Relaxed point defects in C18B23N23 (Cm)

Each is one defect in a periodic cell, named by the atoms that it adds and removes. Nearby atoms may have rearranged, and its site needn't be the most stable one. Unless it was free, the lattice is the bulk crystal's, which may come from another functional.

One B vacancy (B68C54N69, charge -1), loosely relaxed in r2SCAN+rVV10:
191
Lattice="3.8551 0 7.9082 -8.8173 0 4.0219 1.9276 -19.9215 3.9541" pbc="T T T"
C -0.603 -2.406 1.295
C -0.857 -3.636 1.948
B -0.849 -6.149 2.031
C -0.887 -1.168 1.955
C -1.416 -3.66 3.286
C -1.439 -1.195 3.277
N -1.374 -11.154 3.38
N -1.385 -8.638 3.38
N -1.407 -6.116 3.368
N -4.939 -3.771 3.385
N -4.953 -1.266 3.388
C 1.86 -17.398 3.943
C 1.889 -14.919 3.949
C -1.705 -2.433 3.944
B 1.913 -12.523 3.965
B -1.629 -12.417 4.046
B 1.921 -10.045 3.986
B -1.647 -9.904 4.042
B 1.937 -7.536 3.988
B -1.669 -7.386 4.044
B -5.205 -5.02 4.044
C -1.679 -4.877 3.97
B -5.218 -2.517 4.049
B 1.944 -2.52 4.005
B 1.929 -0.012 4.005
B -5.228 -0.012 4.052
N 1.372 -12.641 5.22
C 1.308 -19.859 5.252
C 1.311 -17.366 5.262
C 1.339 -14.885 5.251
N 1.364 -10.101 5.307
N 1.38 -7.56 5.313
N 1.402 -5.039 5.329
C -2.223 -4.862 5.273
N 1.39 -2.526 5.332
C -2.258 -2.426 5.268
N 1.373 -0.016 5.332
N -2.198 -17.428 5.363
N -2.186 -14.921 5.37
N -2.191 -12.412 5.37
N -5.778 -10.009 5.35
N -2.204 -9.906 5.369
N -5.778 -7.521 5.359
N -2.221 -7.407 5.367
N -5.759 -5.022 5.373
N -5.772 -2.518 5.377
N -5.786 -0.012 5.378
C 1.034 -18.623 5.917
C 1.038 -16.104 5.943
B 1.091 -11.429 5.949
C -2.513 -3.649 5.925
C -2.544 -1.198 5.933
B -2.475 -18.681 6.02
B -2.461 -16.174 6.03
B -2.442 -13.671 6.037
B -6.059 -11.248 6.015
B -2.465 -11.165 6.03
B -6.057 -8.769 6.021
B 1.103 -8.835 5.964
B -2.483 -8.66 6.029
B -6.044 -6.27 6.028
B 1.119 -6.298 5.978
B -2.503 -6.153 6.008
B -6.038 -3.769 6.038
B 1.123 -3.78 5.991
B -6.052 -1.264 6.039
B 1.109 -1.27 5.993
C 0.483 -18.663 7.235
N -3.028 -18.68 7.348
C -6.673 -16.183 7.31
C 0.486 -16.214 7.268
N 0.488 -13.878 7.338
N -6.627 -13.764 7.293
N 0.539 -11.354 7.287
N -6.615 -11.27 7.323
N -6.615 -8.784 7.347
N 0.552 -8.818 7.292
N 0.567 -6.295 7.306
N -3.062 -6.119 7.345
N 0.568 -3.781 7.317
C -3.072 -3.669 7.265
N 0.555 -1.27 7.32
C -3.097 -1.208 7.259
N -3.017 -16.173 7.357
N -3.011 -13.664 7.36
N -3.026 -11.153 7.356
N -3.04 -8.637 7.355
N -6.598 -6.28 7.356
N -6.594 -3.773 7.365
N -6.608 -1.266 7.366
C 0.21 -19.893 7.89
C 0.211 -17.437 7.904
B 0.282 -10.087 7.939
C 3.829 -4.875 7.905
C -3.361 -2.44 7.924
C 3.804 -2.425 7.88
B -3.295 -17.426 8.013
B 3.853 -17.426 7.963
C 0.216 -14.996 7.962
B -3.284 -14.921 8.02
B 3.853 -14.92 7.965
B 0.254 -12.612 7.956
B -3.292 -12.414 8.018
B 3.848 -12.415 7.964
B -3.307 -9.902 8.016
B 3.847 -9.902 7.968
B 0.29 -7.555 7.954
B -3.326 -7.387 8.022
B 3.835 -7.386 7.975
B -6.861 -5.025 8.024
B 0.303 -5.034 7.974
C -3.336 -4.882 7.952
B 0.29 -2.524 7.979
B 0.278 -0.014 7.982
C -0.347 -19.905 9.225
C -0.342 -17.47 9.233
C 3.287 -4.854 9.208
C -3.913 -2.424 9.25
N -3.856 -17.426 9.338
N 3.302 -17.428 9.291
C -0.325 -15.053 9.273
N -3.854 -14.918 9.342
N 3.307 -14.92 9.296
N -0.294 -12.528 9.304
N -3.856 -12.412 9.341
N 3.302 -12.412 9.295
N -0.27 -10.042 9.277
N -3.866 -9.906 9.341
N 3.298 -9.905 9.297
N -0.265 -7.536 9.283
N -3.878 -7.407 9.345
N 3.286 -7.405 9.299
N -0.249 -5.03 9.302
C -3.878 -4.862 9.255
N -0.263 -2.522 9.307
N -0.278 -0.014 9.308
C -0.621 -18.686 9.89
B 3.029 -18.683 9.949
C -0.602 -16.255 9.899
B -0.538 -8.787 9.938
C -4.168 -3.645 9.906
C -4.199 -1.191 9.914
B -4.132 -18.68 9.996
B -4.133 -16.173 10.001
B 3.031 -16.175 9.955
B -0.584 -13.758 9.967
B -4.138 -13.669 10.001
B 3.027 -13.67 9.954
B -0.549 -11.279 9.951
B -4.141 -11.164 10
B 3.029 -11.164 9.958
B -4.145 -8.66 10.004
B 3.022 -8.66 9.96
B -0.531 -6.28 9.953
B -4.159 -6.152 9.987
B -0.529 -3.773 9.966
B -0.544 -1.266 9.968
C -1.175 -18.681 11.22
C -1.154 -16.236 11.231
C -4.726 -3.658 11.245
C -4.749 -1.189 11.237
N -4.69 -18.68 11.322
N 2.477 -18.682 11.278
N -4.693 -16.172 11.325
N 2.484 -16.174 11.285
N -1.138 -13.79 11.298
N -4.676 -13.664 11.333
N 2.479 -13.666 11.283
N -1.102 -11.28 11.281
N -4.693 -11.153 11.328
N -1.093 -8.777 11.268
N -4.7 -8.638 11.331
N -1.083 -6.277 11.283
N -4.717 -6.116 11.324
C 5.718 -19.876 11.83
C -1.447 -19.901 11.874
C -1.445 -17.447 11.894
B 2.209 -17.428 11.943
C -1.41 -15.017 11.899
B -1.369 -10.022 11.935
B -1.364 -7.526 11.939
B 2.222 -14.922 11.951
B -1.389 -12.521 11.954
C -2.004 -19.895 13.21
C -1.998 -17.451 13.219
C -1.95 -15.032 13.194
N -1.935 -12.49 13.265
C -2.279 -18.671 13.878
C -2.253 -16.218 13.872
B -2.217 -13.74 13.895
C -2.83 -18.649 15.201

One B vacancy (B68C54N69, charge -2, atomic moments summing to 0.8 μB), loosely relaxed in r2SCAN+rVV10:
191
Lattice="3.8551 0 7.9082 -8.8173 0 4.0219 1.9276 -19.9215 3.9541" pbc="T T T"
C -0.603 -2.449 1.275
C -0.618 -0.001 1.281
C -0.866 -3.67 1.933
C -0.887 -1.221 1.939
B -0.874 -6.177 2.013
C -1.422 -3.688 3.272
C -1.439 -1.225 3.262
N -1.246 -8.642 3.433
N -1.413 -6.135 3.355
N -4.932 -3.756 3.385
N -4.955 -1.254 3.383
N -1.162 -11.179 3.463
C 1.869 -17.459 3.911
C 1.874 -15.001 3.944
B 1.555 -9.945 3.871
C -1.706 -2.461 3.929
C -1.717 -0.002 3.926
B 1.936 -7.492 3.991
C -1.681 -4.908 3.958
B -5.215 -2.506 4.047
B -5.231 -0.002 4.046
B 1.93 0 4.001
B 1.788 -12.465 4.056
B -1.515 -12.404 4.088
B -1.6 -7.424 4.058
B -5.181 -5.008 4.051
B -1.001 -9.92 4.313
N 0.516 -9.785 4.841
C 1.321 -17.474 5.235
C 1.346 -15.04 5.253
N 1.366 -7.49 5.307
N 1.444 -4.998 5.346
C -2.213 -4.887 5.268
C -2.255 -2.453 5.253
N 1.4 -2.501 5.332
C -2.272 -0.004 5.261
N 1.373 -0.001 5.327
N -2.198 -17.422 5.36
N -2.168 -14.92 5.378
N 1.347 -12.527 5.38
N -2.093 -12.42 5.415
N -5.782 -10 5.389
N -5.71 -7.5 5.394
N -2.129 -7.427 5.402
N -5.729 -5.002 5.381
N -5.768 -2.502 5.374
N -5.789 -0.001 5.372
N -1.985 -9.92 5.478
B 0.765 -8.737 5.785
C 1.04 -18.7 5.896
C 1.066 -16.253 5.9
C -2.506 -3.675 5.915
C -2.54 -1.225 5.917
B -2.476 -18.672 6.016
B -2.458 -16.168 6.029
B -2.418 -13.66 6.045
B 1.083 -13.73 5.999
B 1.138 -6.255 5.989
B -5.995 -6.249 6.049
B -2.463 -6.186 6.011
B -6.021 -3.752 6.041
B 1.143 -3.752 5.999
B -6.052 -1.252 6.034
B 1.111 -1.252 5.991
B -6.134 -11.229 6.064
B -2.343 -11.157 6.079
B -6.019 -8.748 6.058
B -2.379 -8.699 6.065
C 0.489 -18.702 7.22
C 0.518 -16.244 7.244
N 0.392 -8.773 7.199
C -3.089 -1.226 7.241
N -3.03 -18.673 7.343
C -6.668 -16.229 7.282
N 0.514 -11.323 7.337
N -6.821 -11.229 7.326
N 0.551 -6.264 7.303
N -3.048 -6.142 7.342
N 0.576 -3.758 7.321
C -3.062 -3.692 7.257
N 0.555 -1.254 7.317
N -3.018 -16.17 7.355
N -6.703 -13.765 7.367
N 0.539 -13.817 7.35
N -3.011 -13.667 7.362
N -3.031 -11.163 7.359
N -6.622 -8.741 7.353
N -3.048 -8.656 7.354
N -6.551 -6.243 7.373
N -6.573 -3.747 7.369
N -6.606 -1.249 7.361
C 0.226 -17.465 7.893
C 0.264 -15.023 7.938
B 0.22 -10.059 7.879
B 0.243 -7.539 7.927
C -3.325 -4.91 7.941
C 3.815 -4.906 7.888
C -3.352 -2.463 7.908
C 3.805 -2.461 7.861
C -3.369 -0.001 7.904
C 3.793 0.001 7.855
B -3.298 -17.42 8.009
B 3.854 -17.42 7.96
B -3.291 -14.917 8.017
B 3.845 -14.918 7.963
B 0.278 -12.519 7.993
B -3.31 -12.412 8.013
B 3.811 -12.414 7.96
B -3.328 -9.916 8.01
B 3.832 -9.916 7.979
B -3.336 -7.415 8.012
B 3.795 -7.409 7.96
B -6.826 -4.996 8.038
B 0.303 -5.015 7.976
B -6.863 -2.5 8.027
B 0.293 -2.508 7.978
B 0.277 -0.003 7.978
C -0.326 -17.478 9.219
C -0.281 -15.048 9.247
C -3.875 -4.885 9.242
C 3.269 -4.882 9.189
C -3.904 -2.451 9.232
C -3.925 -0.001 9.237
N -3.857 -17.421 9.334
N 3.301 -17.423 9.287
N -3.862 -14.918 9.338
N 3.297 -14.922 9.291
N -0.274 -12.512 9.342
N -3.893 -12.418 9.331
N 3.283 -12.421 9.291
N -0.288 -10.02 9.277
N -3.914 -9.92 9.328
N 3.353 -9.917 9.327
N -0.261 -7.521 9.287
N -3.906 -7.427 9.33
N 3.247 -7.423 9.279
N -0.248 -5.012 9.305
N -0.265 -2.506 9.304
N -0.28 -0.003 9.304
C -0.613 -18.701 9.876
B 3.028 -18.672 9.946
C -0.578 -16.255 9.886
C -4.163 -3.672 9.891
C -4.192 -1.223 9.894
B -4.134 -18.671 9.991
B -4.136 -16.169 9.997
B 3.029 -16.17 9.953
B -4.163 -13.667 9.993
B -0.553 -13.748 9.981
B 3.027 -13.668 9.959
B -0.532 -11.252 9.979
B -4.186 -11.171 9.993
B 3.093 -11.174 10.013
B -0.528 -8.777 9.953
B -4.189 -8.68 9.991
B 3.052 -8.675 9.998
B -0.514 -6.271 9.959
B -4.174 -6.178 9.971
B -0.526 -3.76 9.965
B -0.546 -1.255 9.965
C -1.165 -18.699 11.2
C -1.14 -16.232 11.225
C -4.727 -3.689 11.228
C -4.744 -1.225 11.216
N -4.69 -18.671 11.317
N 2.475 -18.673 11.273
N -4.694 -16.17 11.321
N 2.48 -16.173 11.281
N -1.121 -13.783 11.32
N -4.713 -13.668 11.32
N 2.5 -13.671 11.294
N -1.085 -11.271 11.319
N -4.711 -11.162 11.328
N -1.063 -8.768 11.3
N -4.733 -8.654 11.32
N -1.053 -6.263 11.297
N -4.741 -6.138 11.303
C -1.433 -17.459 11.871
B 2.208 -17.42 11.94
C -1.405 -15.01 11.915
B 2.23 -14.917 11.953
B -1.382 -12.507 11.999
B -1.345 -10.013 11.98
B -1.317 -7.515 11.966
C -1.988 -17.469 13.192
C -1.962 -15.031 13.214
N -1.96 -12.484 13.316
C -2.27 -18.697 13.849
C -2.252 -16.246 13.855
B -2.262 -13.731 13.952
C -2.822 -18.696 15.171

One C vacancy (B69C53N69, charge +2), loosely relaxed in r2SCAN+rVV10:
191
Lattice="3.8551 0 7.9082 -8.8173 0 4.0219 1.9276 -19.9215 3.9541" pbc="T T T"
C -0.578 -2.424 1.265
C -0.839 -3.65 1.932
C -0.861 -1.195 1.928
B -0.837 -6.16 2.02
C -1.409 -1.209 3.246
C -1.397 -3.672 3.267
N -1.39 -11.153 3.372
N -1.387 -8.639 3.372
N -1.396 -6.121 3.354
N -4.961 -3.76 3.404
N -4.975 -1.256 3.399
C -1.681 -2.449 3.918
B 1.92 -12.527 4.026
B -1.662 -12.408 4.034
B 1.923 -10.025 4.018
B -1.661 -9.899 4.034
B 1.923 -7.517 4.017
B -1.666 -7.392 4.037
B 1.933 -5.01 4.022
C -1.662 -4.893 3.953
B 1.924 -2.509 4.019
B 1.917 -0.005 4.016
B -5.229 -5.009 4.068
B -5.239 -2.509 4.065
B -5.249 -0.005 4.061
C 1.349 -19.871 5.21
C 1.395 -15.1 5.24
C -2.232 -2.437 5.238
N 1.371 -12.534 5.344
N 1.367 -10.029 5.343
N 1.367 -7.522 5.343
N 1.381 -5.016 5.349
C -2.204 -4.866 5.257
N 1.371 -2.509 5.347
N 1.361 -0.004 5.342
N -2.214 -17.42 5.367
N -2.207 -14.915 5.367
N -2.219 -12.411 5.36
N -5.796 -10.021 5.391
N -2.215 -9.907 5.361
N -5.795 -7.519 5.39
N -2.215 -7.41 5.36
N -5.781 -5.014 5.396
N -5.791 -2.508 5.392
N -5.805 -0.003 5.387
C 1.057 -18.711 5.905
C -2.492 -3.659 5.904
C -2.513 -1.215 5.893
B -2.493 -18.675 6.026
B -2.485 -16.171 6.028
C 1.079 -16.194 5.955
B 1.099 -13.771 5.995
B -2.489 -13.665 6.023
B 1.094 -11.267 6.009
B -2.491 -11.159 6.021
B 1.093 -8.768 6.005
B -2.486 -8.661 6.023
B 1.1 -6.264 6.006
B -2.489 -6.162 5.996
B 1.101 -3.76 6.009
B 1.09 -1.258 6.004
B -6.067 -11.26 6.052
B -6.069 -8.764 6.052
B -6.062 -6.262 6.053
B -6.06 -3.759 6.056
B -6.072 -1.257 6.05
C 0.525 -18.664 7.196
C 0.524 -16.257 7.237
C -3.05 -3.675 7.242
C -3.069 -1.219 7.221
C -6.628 -16.246 7.281
N 0.528 -13.809 7.316
N 0.54 -11.288 7.331
N -3.045 -11.153 7.348
N 0.539 -8.775 7.33
N -3.039 -8.639 7.349
N 0.545 -6.267 7.333
N -3.046 -6.12 7.334
N 0.546 -3.761 7.335
N 0.536 -1.256 7.331
N -3.048 -18.673 7.353
N -3.04 -16.167 7.355
N -6.628 -13.815 7.366
N -3.043 -13.661 7.35
N -6.621 -11.293 7.381
N -6.624 -8.777 7.379
N -6.617 -6.268 7.38
N -6.615 -3.761 7.381
N -6.626 -1.256 7.377
C -6.874 -17.484 7.825
C 0.249 -19.913 7.858
C 0.236 -17.464 7.903
C -6.884 -15.02 7.944
C 0.253 -15.016 7.914
C -3.312 -4.892 7.928
C -3.336 -2.45 7.892
C 3.829 -2.455 7.856
B -3.318 -17.423 8.015
B 3.848 -17.424 7.97
B -3.311 -14.918 8.014
B 3.856 -14.918 7.971
B 0.257 -12.522 8
B -3.318 -12.407 8.009
B 3.846 -12.407 7.965
B 0.266 -10.02 7.994
B -3.315 -9.899 8.011
B 3.847 -9.899 7.965
B 0.269 -7.516 7.993
B -3.317 -7.393 8.016
B 3.844 -7.392 7.969
B 0.278 -5.009 7.998
B 0.269 -2.509 7.995
B 0.259 -0.005 7.991
C -0.314 -19.911 9.191
C -0.308 -17.481 9.201
C -0.289 -15.047 9.219
C -3.856 -4.866 9.239
C 3.304 -4.86 9.191
C -3.888 -2.436 9.218
C -3.91 0.001 9.212
N -3.874 -17.42 9.341
N 3.294 -17.42 9.298
N -3.874 -14.915 9.339
N 3.302 -14.915 9.299
N -0.293 -12.51 9.318
N -3.878 -12.41 9.335
N 3.29 -12.409 9.292
N -0.288 -10.018 9.319
N -3.87 -9.907 9.337
N 3.293 -9.906 9.291
N -0.287 -7.516 9.319
N -3.867 -7.41 9.338
N 3.293 -7.409 9.29
N -0.274 -5.013 9.325
N -0.285 -2.508 9.322
N -0.296 -0.003 9.317
C -0.592 -18.703 9.859
C -0.571 -16.249 9.866
C -4.143 -3.661 9.883
C -4.17 -1.218 9.871
B -4.147 -18.676 10.003
B 3.015 -18.676 9.957
B -4.143 -16.171 10.003
B 3.024 -16.171 9.959
B -0.568 -13.754 9.953
B -4.146 -13.664 9.999
B 3.021 -13.664 9.954
B -0.562 -11.255 9.983
B -4.146 -11.158 9.998
B 3.018 -11.157 9.953
B -0.561 -8.762 9.982
B -4.14 -8.661 10.001
B 3.021 -8.66 9.955
B -0.554 -6.26 9.984
B -4.142 -6.163 9.978
B -0.552 -3.758 9.986
B -0.566 -1.256 9.98
C -1.145 -18.699 11.177
C -1.123 -16.239 11.197
C -4.703 -3.674 11.224
C -4.718 -1.219 11.208
N -4.696 -18.673 11.332
N 2.46 -18.672 11.283
N -4.697 -16.168 11.33
N 2.471 -16.168 11.286
N -1.127 -13.8 11.293
N -4.699 -13.661 11.327
N 2.472 -13.662 11.284
N -1.115 -11.284 11.309
N -4.701 -11.153 11.325
N -1.115 -8.774 11.309
N -4.696 -8.639 11.326
N -1.107 -6.266 11.311
N -4.703 -6.121 11.312
C -1.421 -19.92 11.836
C -1.407 -17.467 11.843
B 2.194 -17.424 11.948
C -1.385 -15.024 11.885
B 2.199 -14.918 11.947
C -4.97 -4.892 11.909
C -4.983 -0.017 11.862
B -1.393 -12.524 11.975
B -1.387 -10.021 11.971
B -1.384 -7.515 11.971
C -1.956 -17.484 13.166
C -1.92 -15.05 13.203
N -1.941 -12.515 13.299
C -2.249 -18.697 13.814
C -2.199 -16.261 13.833
B -2.205 -13.762 13.926
C -2.795 -18.707 15.17

One C vacancy (B69C53N69, charge -2), loosely relaxed in r2SCAN+rVV10:
191
Lattice="3.8551 0 7.9082 -8.8173 0 4.0219 1.9276 -19.9215 3.9541" pbc="T T T"
C -0.602 -2.39 1.304
B -0.836 -6.136 2.038
C -0.852 -3.621 1.958
C -0.894 -1.152 1.964
C -1.409 -3.648 3.296
C -1.444 -1.178 3.286
N -1.374 -11.148 3.382
N -1.375 -8.63 3.387
N -1.393 -6.108 3.374
N -4.919 -3.769 3.393
N -4.946 -1.264 3.392
C 1.833 -17.368 3.944
C 1.876 -14.883 3.908
B 1.897 -12.53 3.949
B -1.634 -12.413 4.045
B 1.917 -10.051 3.988
B -1.64 -9.896 4.046
C -1.669 -4.865 3.98
C -1.703 -2.418 3.953
B 1.927 -0.01 4.006
B -1.656 -7.375 4.051
B -5.18 -5.017 4.054
B -5.205 -2.515 4.055
B -5.232 -0.009 4.052
N 1.359 -12.746 5.229
C 1.295 -19.839 5.262
C 1.287 -17.318 5.275
B 1.301 -14.625 5.318
N 1.362 -10.129 5.308
N 1.391 -7.572 5.318
N 1.42 -5.045 5.336
C -2.21 -4.852 5.281
N 1.401 -2.528 5.336
C -2.256 -2.415 5.279
N 1.372 -0.015 5.332
N -2.21 -17.426 5.36
N -2.2 -14.917 5.367
N -2.192 -12.408 5.371
N -5.776 -9.999 5.353
N -2.195 -9.9 5.374
N -5.757 -7.518 5.367
N -2.206 -7.4 5.376
N -5.734 -5.021 5.383
N -5.76 -2.517 5.383
N -5.789 -0.009 5.379
C 1.019 -18.589 5.917
B 1.09 -11.485 5.935
C -2.506 -3.637 5.936
C -2.551 -1.187 5.944
B -2.481 -18.679 6.019
B -2.472 -16.172 6.027
C 1.01 -16.059 5.967
B -2.449 -13.669 6.036
B -6.067 -11.242 6.01
B -2.46 -11.161 6.034
B 1.11 -8.855 5.964
B -6.047 -8.764 6.028
B -2.471 -8.653 6.037
B -6.021 -6.267 6.038
B 1.136 -6.305 5.984
B -2.488 -6.142 6.016
B -6.02 -3.767 6.046
B 1.14 -3.783 5.997
B -6.048 -1.262 6.042
B 1.116 -1.27 5.995
C 0.466 -18.648 7.241
N -6.635 -13.733 7.235
N -3.038 -18.678 7.346
C 0.463 -16.208 7.276
C -6.695 -16.142 7.302
N 0.468 -13.864 7.348
N 0.54 -11.365 7.279
N -6.629 -11.269 7.32
N 0.563 -8.824 7.293
N 0.588 -6.3 7.313
N 0.587 -3.782 7.323
C -3.065 -3.658 7.276
N 0.562 -1.27 7.322
C -3.103 -1.194 7.27
N -3.032 -16.169 7.353
N -3.017 -13.659 7.36
N -3.021 -11.148 7.36
N -6.61 -8.786 7.352
N -3.028 -8.632 7.364
N -6.578 -6.282 7.365
N -3.046 -6.113 7.351
N -6.577 -3.774 7.373
N -6.603 -1.266 7.369
C 0.198 -19.878 7.901
C 0.188 -17.429 7.915
B 0.291 -10.097 7.933
C 3.838 -4.862 7.915
C -3.361 -2.426 7.935
C 3.804 -2.41 7.888
B -3.309 -17.423 8.011
B 3.842 -17.424 7.961
C 0.192 -14.991 7.977
B -3.295 -14.918 8.019
B 3.841 -14.919 7.963
B 0.243 -12.617 7.968
B -3.295 -12.41 8.019
B 3.839 -12.412 7.963
B -3.299 -9.897 8.022
B 3.848 -9.895 7.97
B 0.308 -7.559 7.958
B -6.868 -7.538 8.017
B -3.311 -7.376 8.028
B 3.846 -7.372 7.981
B -6.842 -5.026 8.032
B 0.326 -5.035 7.98
C -3.324 -4.87 7.96
B -6.862 -2.519 8.032
B 0.304 -2.523 7.984
B 0.279 -0.013 7.983
C -0.36 -19.893 9.236
C -0.366 -17.462 9.24
C 3.297 -4.84 9.216
N -3.868 -17.423 9.336
N 3.29 -17.426 9.288
C -0.347 -15.045 9.277
N -3.859 -14.914 9.342
N 3.292 -14.916 9.292
N -0.303 -12.52 9.312
N -3.862 -12.406 9.342
N 3.293 -12.406 9.293
N -0.258 -10.039 9.275
N -3.861 -9.899 9.347
N 3.3 -9.898 9.3
N -0.243 -7.536 9.289
N 3.297 -7.397 9.306
N -0.224 -5.029 9.309
C -3.866 -4.85 9.262
N -0.25 -2.521 9.312
C -3.914 -2.408 9.261
N -0.278 -0.013 9.309
N -3.864 -7.401 9.352
C -0.641 -18.673 9.9
B 3.023 -18.681 9.948
C -0.626 -16.25 9.906
B -0.52 -8.786 9.941
C -4.162 -3.632 9.914
C -4.21 -1.179 9.928
B -4.143 -18.676 9.993
B -4.145 -16.17 9.998
B 3.019 -16.173 9.952
B -0.597 -13.752 9.969
B -4.144 -13.666 10
B 3.019 -13.668 9.952
B -0.545 -11.272 9.95
B -4.143 -11.159 10.002
B 3.027 -11.159 9.959
B -4.137 -8.651 10.01
B 3.03 -8.651 9.965
B -0.505 -6.277 9.96
B -4.144 -6.14 9.992
B -0.509 -3.771 9.973
B -0.536 -1.265 9.972
C -1.194 -18.672 11.229
C -1.175 -16.23 11.229
N -4.7 -18.678 11.32
N 2.469 -18.682 11.276
N -4.696 -16.17 11.325
N 2.466 -16.173 11.279
N -1.15 -13.779 11.295
N -4.69 -13.66 11.329
N 2.474 -13.662 11.282
N -1.096 -11.265 11.277
N -4.698 -11.147 11.329
N -1.074 -8.772 11.274
N -4.693 -8.629 11.337
N -1.056 -6.274 11.292
N -4.703 -6.107 11.328
C -4.72 -3.648 11.253
C -4.76 -1.17 11.25
C 5.7 -19.853 11.841
C -1.464 -19.889 11.89
C -1.468 -17.44 11.898
B 2.202 -17.426 11.941
C -1.426 -15.01 11.892
B 2.214 -14.922 11.949
B -1.392 -12.507 11.941
B -1.36 -10.016 11.939
B -1.341 -7.521 11.947
C -2.022 -19.881 13.225
C -2.02 -17.436 13.219
C -1.967 -15.019 13.18
N -1.941 -12.467 13.241
C -2.301 -18.651 13.884
C -2.278 -16.201 13.869
B -2.228 -13.718 13.859
C -2.853 -18.617 15.215
